Relaxed structures from a DFT study of MoCp(NH) adsorbed on Mo/N-terminated β-Mo2N(001)

They can include metastable forms and reference structures, such as a clean host or a free molecule. Learned potentials proposed many of the starting structures, and made any amorphous part.

A slab (C5H6Mo73N37), relaxed in rev-vdW-DF2 with the first 72 atoms held:
121
Lattice="12.0037 0 0 -3.0009 9.0027 0 0 0 27.5" pbc="T T F"
Mo 1.511 1.5 6
Mo 7.512 1.5 6
Mo -1.49 4.501 6
Mo 4.511 4.501 6
Mo 1.51 7.502 6
Mo 7.512 7.502 6
N 0.01 0 6.094
N 6.012 0 6.094
N 3.011 3.001 6.094
N 9.013 3.001 6.094
N 0.01 6.002 6.094
N 6.012 6.002 6.094
Mo 4.511 1.5 6.189
Mo 10.513 1.5 6.189
Mo 1.511 4.501 6.189
Mo 7.512 4.501 6.189
Mo -1.49 7.502 6.189
Mo 4.511 7.502 6.189
Mo 3.011 0 7.997
Mo 9.013 0 7.997
Mo 0.01 3.001 7.997
Mo 6.012 3.001 7.997
Mo 3.011 6.002 7.997
Mo 9.013 6.002 7.997
N 1.511 1.5 8.091
N 7.512 1.5 8.091
N -1.49 4.501 8.091
N 4.511 4.501 8.091
N 1.51 7.502 8.091
N 7.512 7.502 8.091
Mo 0.01 0 8.185
Mo 6.012 0 8.185
Mo 3.011 3.001 8.185
Mo 9.013 3.001 8.185
Mo 0.01 6.002 8.185
Mo 6.012 6.002 8.185
Mo 4.511 1.5 9.993
Mo 10.513 1.5 9.993
Mo 1.511 4.501 9.993
Mo 7.512 4.501 9.993
Mo -1.49 7.502 9.993
Mo 4.511 7.502 9.993
N 3.011 0 10.088
N 9.013 0 10.088
N 0.01 3.001 10.088
N 6.012 3.001 10.088
N 3.011 6.002 10.088
N 9.013 6.002 10.088
Mo 1.511 1.5 10.182
Mo 7.512 1.5 10.182
Mo -1.49 4.501 10.182
Mo 4.511 4.501 10.182
Mo 1.51 7.502 10.182
Mo 7.512 7.502 10.182
Mo 0.01 0 11.99
Mo 6.012 0 11.99
Mo 3.011 3.001 11.99
Mo 9.013 3.001 11.99
Mo 0.01 6.002 11.99
Mo 6.012 6.002 11.99
N 4.511 1.5 12.084
N 10.513 1.5 12.084
N 1.511 4.501 12.084
N 7.512 4.501 12.084
N -1.49 7.502 12.084
N 4.511 7.502 12.084
Mo 3.011 0 12.178
Mo 9.013 0 12.178
Mo 0.01 3.001 12.178
Mo 6.012 3.001 12.178
Mo 3.011 6.002 12.178
Mo 9.013 6.002 12.178
Mo 4.487 4.511 13.841
N 3.012 8.998 14.02
Mo 1.498 1.492 14.073
Mo 7.535 1.472 14.12
N 3.015 3.005 14.134
N 9 2.991 14.056
N 0.001 6.008 14.058
N 6.017 5.966 14.072
N 8.995 8.985 14.052
Mo 4.459 1.49 14.243
Mo 1.504 4.455 14.24
Mo 10.494 4.514 14.169
Mo 4.559 7.543 14.224
Mo 7.511 7.463 14.18
Mo 1.484 7.554 14.156
Mo 10.499 1.487 14.263
Mo 7.583 4.559 14.258
Mo -1.525 7.458 14.254
N 4.551 4.476 15.838
Mo 3.024 0.05 15.999
Mo 5.963 0.036 16.043
Mo 9.039 -0.001 15.999
Mo 0.007 3 15.968
Mo 0.078 5.958 16.04
Mo 3.108 6.046 15.985
Mo 9.012 5.982 16.011
Mo 8.984 8.987 16.044
Mo 9.057 3.05 16.05
Mo 6.018 6.102 16.123
N 1.44 1.517 16.209
N 7.625 1.476 16.256
Mo 3.101 2.893 16.332
Mo 5.968 2.914 16.347
N 1.503 7.498 16.297
N -1.463 4.534 16.361
N 7.563 7.512 16.386
N 4.486 6.292 17.628
C 3.764 1.271 17.804
C 5.255 1.257 17.803
Mo 4.519 4.323 17.969
H 3.216 0.297 18.055
H 5.792 0.285 18.095
H 4.424 7.045 18.322
C 5.717 2.396 18.641
C 3.334 2.411 18.663
H 2.355 2.415 19.146
H 6.699 2.384 19.117
C 4.534 2.89 19.428
H 4.554 2.957 20.518

A slab (C5H6Mo73N37), relaxed in rev-vdW-DF2 with the first 72 atoms held:
121
Lattice="12.0037 0 0 -3.0009 9.0027 0 0 0 27.5" pbc="T T F"
Mo 1.511 1.5 6
Mo 7.512 1.5 6
Mo -1.49 4.501 6
Mo 4.511 4.501 6
Mo 1.51 7.502 6
Mo 7.512 7.502 6
N 0.01 0 6.094
N 6.012 0 6.094
N 3.011 3.001 6.094
N 9.013 3.001 6.094
N 0.01 6.002 6.094
N 6.012 6.002 6.094
Mo 4.511 1.5 6.189
Mo 10.513 1.5 6.189
Mo 1.511 4.501 6.189
Mo 7.512 4.501 6.189
Mo -1.49 7.502 6.189
Mo 4.511 7.502 6.189
Mo 3.011 0 7.997
Mo 9.013 0 7.997
Mo 0.01 3.001 7.997
Mo 6.012 3.001 7.997
Mo 3.011 6.002 7.997
Mo 9.013 6.002 7.997
N 1.511 1.5 8.091
N 7.512 1.5 8.091
N -1.49 4.501 8.091
N 4.511 4.501 8.091
N 1.51 7.502 8.091
N 7.512 7.502 8.091
Mo 0.01 0 8.185
Mo 6.012 0 8.185
Mo 3.011 3.001 8.185
Mo 9.013 3.001 8.185
Mo 0.01 6.002 8.185
Mo 6.012 6.002 8.185
Mo 4.511 1.5 9.993
Mo 10.513 1.5 9.993
Mo 1.511 4.501 9.993
Mo 7.512 4.501 9.993
Mo -1.49 7.502 9.993
Mo 4.511 7.502 9.993
N 3.011 0 10.088
N 9.013 0 10.088
N 0.01 3.001 10.088
N 6.012 3.001 10.088
N 3.011 6.002 10.088
N 9.013 6.002 10.088
Mo 1.511 1.5 10.182
Mo 7.512 1.5 10.182
Mo -1.49 4.501 10.182
Mo 4.511 4.501 10.182
Mo 1.51 7.502 10.182
Mo 7.512 7.502 10.182
Mo 0.01 0 11.99
Mo 6.012 0 11.99
Mo 3.011 3.001 11.99
Mo 9.013 3.001 11.99
Mo 0.01 6.002 11.99
Mo 6.012 6.002 11.99
N 4.511 1.5 12.084
N 10.513 1.5 12.084
N 1.511 4.501 12.084
N 7.512 4.501 12.084
N -1.49 7.502 12.084
N 4.511 7.502 12.084
Mo 3.011 0 12.178
Mo 9.013 0 12.178
Mo 0.01 3.001 12.178
Mo 6.012 3.001 12.178
Mo 3.011 6.002 12.178
Mo 9.013 6.002 12.178
Mo 1.517 7.475 13.919
N 3.008 3.009 14.046
N 0.009 0.009 14.068
N 9.005 2.988 14.076
Mo 4.568 4.452 14.116
N -0.001 6.005 14.07
N 6.022 5.995 14.056
N 3.002 8.993 14.086
Mo 1.491 1.524 14.164
Mo 4.528 1.537 14.249
Mo 7.499 1.472 14.198
Mo -1.484 4.495 14.159
Mo 7.519 7.5 14.169
Mo 10.511 1.5 14.277
Mo 1.484 4.499 14.261
Mo 7.506 4.498 14.267
Mo -1.523 7.469 14.259
Mo 4.517 7.531 14.262
N 1.514 7.498 15.933
Mo 3.09 0.076 16.024
Mo 0.007 3.002 15.995
Mo 2.992 3.032 16.031
Mo 6.019 3.029 16
Mo 3.038 6.009 16.005
Mo 5.974 6.041 16.046
Mo 9.011 6.01 15.99
Mo 6.012 8.999 16.004
Mo 6.013 0.121 16.133
Mo 9.01 3.016 16.069
Mo -0.085 5.962 16.112
Mo -2.958 8.994 16.059
N 1.49 1.541 16.346
N 4.533 4.486 16.322
N 7.517 7.505 16.337
N 7.559 1.538 16.392
N 10.477 4.487 16.386
N 4.467 0.203 17.656
Mo 1.569 7.172 17.939
H 4.424 0.927 18.379
H 0.667 4.386 18.93
H 3.341 4.881 18.953
C 1.149 5.294 19.283
C 2.557 5.557 19.279
C 0.492 6.409 19.884
C 2.756 6.838 19.892
H -0.582 6.519 20.009
H 3.715 7.331 20.034
C 1.483 7.351 20.27
H 1.296 8.317 20.732

A slab (C5H6Mo73N37), relaxed in rev-vdW-DF2 with the first 72 atoms held:
121
Lattice="12.0037 0 0 -3.0009 9.0027 0 0 0 27.5" pbc="T T F"
Mo 1.511 1.5 6
Mo 7.512 1.5 6
Mo -1.49 4.501 6
Mo 4.511 4.501 6
Mo 1.51 7.502 6
Mo 7.512 7.502 6
N 0.01 0 6.094
N 6.012 0 6.094
N 3.011 3.001 6.094
N 9.013 3.001 6.094
N 0.01 6.002 6.094
N 6.012 6.002 6.094
Mo 4.511 1.5 6.189
Mo 10.513 1.5 6.189
Mo 1.511 4.501 6.189
Mo 7.512 4.501 6.189
Mo -1.49 7.502 6.189
Mo 4.511 7.502 6.189
Mo 3.011 0 7.997
Mo 9.013 0 7.997
Mo 0.01 3.001 7.997
Mo 6.012 3.001 7.997
Mo 3.011 6.002 7.997
Mo 9.013 6.002 7.997
N 1.511 1.5 8.091
N 7.512 1.5 8.091
N -1.49 4.501 8.091
N 4.511 4.501 8.091
N 1.51 7.502 8.091
N 7.512 7.502 8.091
Mo 0.01 0 8.185
Mo 6.012 0 8.185
Mo 3.011 3.001 8.185
Mo 9.013 3.001 8.185
Mo 0.01 6.002 8.185
Mo 6.012 6.002 8.185
Mo 4.511 1.5 9.993
Mo 10.513 1.5 9.993
Mo 1.511 4.501 9.993
Mo 7.512 4.501 9.993
Mo -1.49 7.502 9.993
Mo 4.511 7.502 9.993
N 3.011 0 10.088
N 9.013 0 10.088
N 0.01 3.001 10.088
N 6.012 3.001 10.088
N 3.011 6.002 10.088
N 9.013 6.002 10.088
Mo 1.511 1.5 10.182
Mo 7.512 1.5 10.182
Mo -1.49 4.501 10.182
Mo 4.511 4.501 10.182
Mo 1.51 7.502 10.182
Mo 7.512 7.502 10.182
Mo 0.01 0 11.99
Mo 6.012 0 11.99
Mo 3.011 3.001 11.99
Mo 9.013 3.001 11.99
Mo 0.01 6.002 11.99
Mo 6.012 6.002 11.99
N 4.511 1.5 12.084
N 10.513 1.5 12.084
N 1.511 4.501 12.084
N 7.512 4.501 12.084
N -1.49 7.502 12.084
N 4.511 7.502 12.084
Mo 3.011 0 12.178
Mo 9.013 0 12.178
Mo 0.01 3.001 12.178
Mo 6.012 3.001 12.178
Mo 3.011 6.002 12.178
Mo 9.013 6.002 12.178
N 9.026 2.986 14.046
N -2.987 9.001 14.049
N 6.003 0.006 14.051
Mo 1.503 1.508 14.15
Mo 7.482 1.501 14.121
N 3.005 3.023 14.052
N 0.017 6.008 14.055
N 6.02 5.996 14.051
Mo 7.521 7.469 14.122
Mo 10.561 1.538 14.25
Mo -1.479 4.493 14.152
Mo 1.464 4.462 14.244
Mo 4.518 4.524 14.166
Mo 1.525 7.518 14.167
Mo 4.507 1.513 14.252
Mo 7.511 4.485 14.251
Mo -1.492 7.495 14.255
Mo 4.513 7.503 14.265
Mo 0.052 0.002 16.043
Mo 3.002 0.004 15.984
Mo 0.013 3 15.984
Mo 3.01 2.952 16.042
Mo 6.012 2.998 15.979
Mo 9.006 3.051 16.037
Mo -0.028 5.988 16.048
Mo 9.019 5.998 15.979
Mo 9.03 0.01 16.078
Mo 3.004 6.004 16.074
Mo 5.946 6.058 16.111
Mo 3.074 8.944 16.111
N 7.5 1.563 16.242
N 7.587 7.471 16.24
N 1.5 1.508 16.346
N -1.481 4.485 16.346
N 4.513 4.457 16.286
N 1.452 7.528 16.284
Mo 4.593 7.581 17.935
H 2.324 5.339 17.992
N 5.922 8.906 18.11
C 3.027 6.028 18.544
H 9.452 0.43 18.81
H 4.797 4.687 18.942
H 1.708 7.812 18.957
C 4.271 5.614 19.148
C 2.63 7.274 19.156
C 4.635 6.61 20.096
C 3.635 7.622 20.101
H 5.549 6.618 20.684
H 3.656 8.532 20.695

A slab (C5H6Mo73N37), relaxed in rev-vdW-DF2 with the first 72 atoms held:
121
Lattice="12.0037 0 0 -3.0009 9.0027 0 0 0 27.5" pbc="T T F"
Mo 1.511 1.5 6
Mo 7.512 1.5 6
Mo -1.49 4.501 6
Mo 4.511 4.501 6
Mo 1.51 7.502 6
Mo 7.512 7.502 6
N 0.01 0 6.094
N 6.012 0 6.094
N 3.011 3.001 6.094
N 9.013 3.001 6.094
N 0.01 6.002 6.094
N 6.012 6.002 6.094
Mo 4.511 1.5 6.189
Mo 10.513 1.5 6.189
Mo 1.511 4.501 6.189
Mo 7.512 4.501 6.189
Mo -1.49 7.502 6.189
Mo 4.511 7.502 6.189
Mo 3.011 0 7.997
Mo 9.013 0 7.997
Mo 0.01 3.001 7.997
Mo 6.012 3.001 7.997
Mo 3.011 6.002 7.997
Mo 9.013 6.002 7.997
N 1.511 1.5 8.091
N 7.512 1.5 8.091
N -1.49 4.501 8.091
N 4.511 4.501 8.091
N 1.51 7.502 8.091
N 7.512 7.502 8.091
Mo 0.01 0 8.185
Mo 6.012 0 8.185
Mo 3.011 3.001 8.185
Mo 9.013 3.001 8.185
Mo 0.01 6.002 8.185
Mo 6.012 6.002 8.185
Mo 4.511 1.5 9.993
Mo 10.513 1.5 9.993
Mo 1.511 4.501 9.993
Mo 7.512 4.501 9.993
Mo -1.49 7.502 9.993
Mo 4.511 7.502 9.993
N 3.011 0 10.088
N 9.013 0 10.088
N 0.01 3.001 10.088
N 6.012 3.001 10.088
N 3.011 6.002 10.088
N 9.013 6.002 10.088
Mo 1.511 1.5 10.182
Mo 7.512 1.5 10.182
Mo -1.49 4.501 10.182
Mo 4.511 4.501 10.182
Mo 1.51 7.502 10.182
Mo 7.512 7.502 10.182
Mo 0.01 0 11.99
Mo 6.012 0 11.99
Mo 3.011 3.001 11.99
Mo 9.013 3.001 11.99
Mo 0.01 6.002 11.99
Mo 6.012 6.002 11.99
N 4.511 1.5 12.084
N 10.513 1.5 12.084
N 1.511 4.501 12.084
N 7.512 4.501 12.084
N -1.49 7.502 12.084
N 4.511 7.502 12.084
Mo 3.011 0 12.178
Mo 9.013 0 12.178
Mo 0.01 3.001 12.178
Mo 6.012 3.001 12.178
Mo 3.011 6.002 12.178
Mo 9.013 6.002 12.178
Mo 4.487 4.512 13.922
N 6.008 0.003 14.058
N 3.01 2.999 14.071
N 9.025 2.987 14.06
N 0.009 6.006 14.053
N 6.008 5.989 14.083
Mo 1.456 7.561 14.119
N 9.006 8.989 14.076
Mo 1.508 1.505 14.165
Mo 7.532 1.477 14.166
Mo -1.483 4.501 14.167
Mo 7.549 4.504 14.249
Mo 7.479 7.487 14.196
Mo 4.476 1.472 14.26
Mo 10.513 1.484 14.268
Mo 1.514 4.481 14.261
Mo -1.478 7.51 14.268
Mo 4.536 7.511 14.269
N 4.508 4.512 15.935
Mo 6.028 0.001 16.046
Mo 0.008 3.001 15.982
Mo 6.092 3.091 16.027
Mo 0.045 5.978 16.042
Mo 3.007 6.032 16.009
Mo 9.052 6.004 15.983
Mo 0.013 9.001 16.004
Mo 6.021 8.996 16.017
Mo 2.971 2.91 16.112
Mo 9.032 2.988 16.053
Mo 6.135 6.002 16.13
Mo -2.977 9.001 16.069
N 7.545 1.479 16.341
N -1.476 4.5 16.341
N 1.493 7.529 16.326
N 1.484 1.478 16.387
N 7.572 7.53 16.389
N 6.216 4.466 17.659
Mo 4.181 4.563 17.939
H 6.94 4.428 18.383
H 1.726 6.13 18.924
H 1.517 3.417 18.988
C 2.374 4.004 19.308
C 2.484 5.432 19.267
C 3.556 3.491 19.926
C 3.737 5.787 19.863
H 4.126 6.797 19.97
H 3.784 2.44 20.082
C 4.386 4.59 20.276
H 5.369 4.524 20.734

A slab (C5H6Mo73N37), relaxed in rev-vdW-DF2 with the first 72 atoms held:
121
Lattice="12.0037 0 0 -3.0009 9.0027 0 0 0 27.5" pbc="T T F"
Mo 1.511 1.5 6
Mo 7.512 1.5 6
Mo -1.49 4.501 6
Mo 4.511 4.501 6
Mo 1.51 7.502 6
Mo 7.512 7.502 6
N 0.01 0 6.094
N 6.012 0 6.094
N 3.011 3.001 6.094
N 9.013 3.001 6.094
N 0.01 6.002 6.094
N 6.012 6.002 6.094
Mo 4.511 1.5 6.189
Mo 10.513 1.5 6.189
Mo 1.511 4.501 6.189
Mo 7.512 4.501 6.189
Mo -1.49 7.502 6.189
Mo 4.511 7.502 6.189
Mo 3.011 0 7.997
Mo 9.013 0 7.997
Mo 0.01 3.001 7.997
Mo 6.012 3.001 7.997
Mo 3.011 6.002 7.997
Mo 9.013 6.002 7.997
N 1.511 1.5 8.091
N 7.512 1.5 8.091
N -1.49 4.501 8.091
N 4.511 4.501 8.091
N 1.51 7.502 8.091
N 7.512 7.502 8.091
Mo 0.01 0 8.185
Mo 6.012 0 8.185
Mo 3.011 3.001 8.185
Mo 9.013 3.001 8.185
Mo 0.01 6.002 8.185
Mo 6.012 6.002 8.185
Mo 4.511 1.5 9.993
Mo 10.513 1.5 9.993
Mo 1.511 4.501 9.993
Mo 7.512 4.501 9.993
Mo -1.49 7.502 9.993
Mo 4.511 7.502 9.993
N 3.011 0 10.088
N 9.013 0 10.088
N 0.01 3.001 10.088
N 6.012 3.001 10.088
N 3.011 6.002 10.088
N 9.013 6.002 10.088
Mo 1.511 1.5 10.182
Mo 7.512 1.5 10.182
Mo -1.49 4.501 10.182
Mo 4.511 4.501 10.182
Mo 1.51 7.502 10.182
Mo 7.512 7.502 10.182
Mo 0.01 0 11.99
Mo 6.012 0 11.99
Mo 3.011 3.001 11.99
Mo 9.013 3.001 11.99
Mo 0.01 6.002 11.99
Mo 6.012 6.002 11.99
N 4.511 1.5 12.084
N 10.513 1.5 12.084
N 1.511 4.501 12.084
N 7.512 4.501 12.084
N -1.49 7.502 12.084
N 4.511 7.502 12.084
Mo 3.011 0 12.178
Mo 9.013 0 12.178
Mo 0.01 3.001 12.178
Mo 6.012 3.001 12.178
Mo 3.011 6.002 12.178
Mo 9.013 6.002 12.178
Mo 1.535 1.49 13.922
N 0.014 0.013 14.084
N 3.011 3.003 14.071
N 9.001 3.015 14.06
N 0.014 5.999 14.057
N 6.019 6.015 14.076
Mo 1.565 7.444 14.118
N 3.012 8.998 14.053
Mo 7.505 1.501 14.166
Mo 10.477 1.498 14.248
Mo 4.514 4.496 14.165
Mo 10.494 4.525 14.166
Mo 7.546 7.518 14.196
Mo 4.508 1.52 14.261
Mo 1.546 4.53 14.26
Mo 7.512 4.518 14.268
Mo -1.515 7.493 14.269
Mo 4.499 7.495 14.268
N 1.514 1.49 15.935
Mo 5.978 0.024 16.042
Mo -0.071 2.911 16.027
Mo 6.014 3.001 15.982
Mo -0.005 6.001 16.046
Mo 3.008 6.004 16.004
Mo 9.003 6.009 16.017
Mo 0.014 8.972 16.009
Mo 5.973 9 15.983
Mo 11.891 0 16.13
Mo 8.993 3.014 16.053
Mo 3.05 3.091 16.112
Mo 5.998 6.003 16.069
N 7.498 1.502 16.341
N 10.48 4.523 16.341
N 1.528 7.476 16.325
N 4.538 4.523 16.387
N 7.453 7.475 16.388
N -0.195 1.537 17.659
Mo 1.841 1.438 17.939
H 11.084 1.576 18.382
H 1.29 8.864 18.923
H 4.511 2.573 18.983
C 3.536 0.562 19.265
C 3.653 1.99 19.305
C 2.282 0.214 19.863
C 2.474 2.509 19.925
H -1.112 8.209 19.971
H 2.251 3.561 20.081
C 1.64 1.414 20.276
H 0.657 1.485 20.736
